Relaxed structures: Cs4SnS4

A uniaxial stress strained Cs4SnS4 along [110]. Positive strain is tensile. Indices refer to the conventional cell of the ordered crystal (P-43m). The atoms and the rest of the lattice relaxed, so that the only stress is the imposed one.

Cs4SnS4 (P-43m), -0.75% uniaxial strain along [110], relaxed in PBE (GPAW):
{"group": "Cmm2", "cell": {"a": 9.998, "b": 10.106, "c": 7.133}, "sites": [["Cs", "4d", 0.2123, 0, 0.788], ["Cs", "4e", 0, 0.2128, 0.2138], ["S", "4d", 0.1991, 0.5, 0.3018], ["S", "4e", 0, 0.3032, 0.6968], ["Sn", "2b", 0, 0.5, 0.4991]]}

Cs4SnS4 (P-43m), +0.75% uniaxial strain along [110], relaxed in PBE (GPAW):
{"group": "Cmm2", "cell": {"a": 10.039, "b": 10.149, "c": 7.112}, "sites": [["Cs", "4d", 0.2129, 0, 0.7882], ["Cs", "4e", 0, 0.2134, 0.2137], ["S", "4d", 0.1985, 0.5, 0.3015], ["S", "4e", 0, 0.3038, 0.6971], ["Sn", "2b", 0, 0.5, 0.499]]}

Cs4SnS4 (P-43m), +1.5% uniaxial strain along [110], relaxed in PBE (GPAW):
{"group": "Cmm2", "cell": {"a": 10.009, "b": 10.225, "c": 7.102}, "sites": [["Cs", "4d", 0.213, 0, 0.7892], ["Cs", "4e", 0, 0.214, 0.2145], ["S", "4d", 0.1993, 0.5, 0.3007], ["S", "4e", 0, 0.3053, 0.6966], ["Sn", "2b", 0, 0.5, 0.4981]]}

Cs4SnS4 (P-43m), +1.5% uniaxial strain along [110], other dimensions held, relaxed in PBE (GPAW):
{"group": "Cmm2", "cell": {"a": 10.073, "b": 10.225, "c": 7.123}, "sites": [["Cs", "4d", 0.2139, 0, 0.7883], ["Cs", "4e", 0, 0.2143, 0.2146], ["S", "4d", 0.198, 0.5, 0.3015], ["S", "4e", 0, 0.3052, 0.6964], ["Sn", "2b", 0, 0.5, 0.4985]]}
